Relaxed crystal structures

Ba2LuSbO6 (Fm-3m), no spin, relaxed in r2SCAN:
{"group": "Fm-3m", "cell": {"a": 8.365}, "sites": [["Ba", "8c", 0.25, 0.25, 0.25], ["Lu", "4a", 0, 0, 0], ["Sb", "4b", 0.5, 0.5, 0.5], ["O", "24e", 0.2617, 0, 0]]}

Na2CO3 (C2/m), no spin, relaxed in r2SCAN:
{"group": "C2/m", "cell": {"a": 8.811, "b": 5.276, "c": 5.951, "beta": 103.07}, "sites": [["Na", "2a", 0, 0, 0], ["Na", "2c", 0, 0, 0.5], ["Na", "4i", 0.1689, 0.5, 0.74], ["C", "4i", 0.1638, 0.5, 0.2495], ["O", "8j", 0.1016, 0.2892, 0.2912], ["O", "4i", 0.2875, 0.5, 0.1689]]}
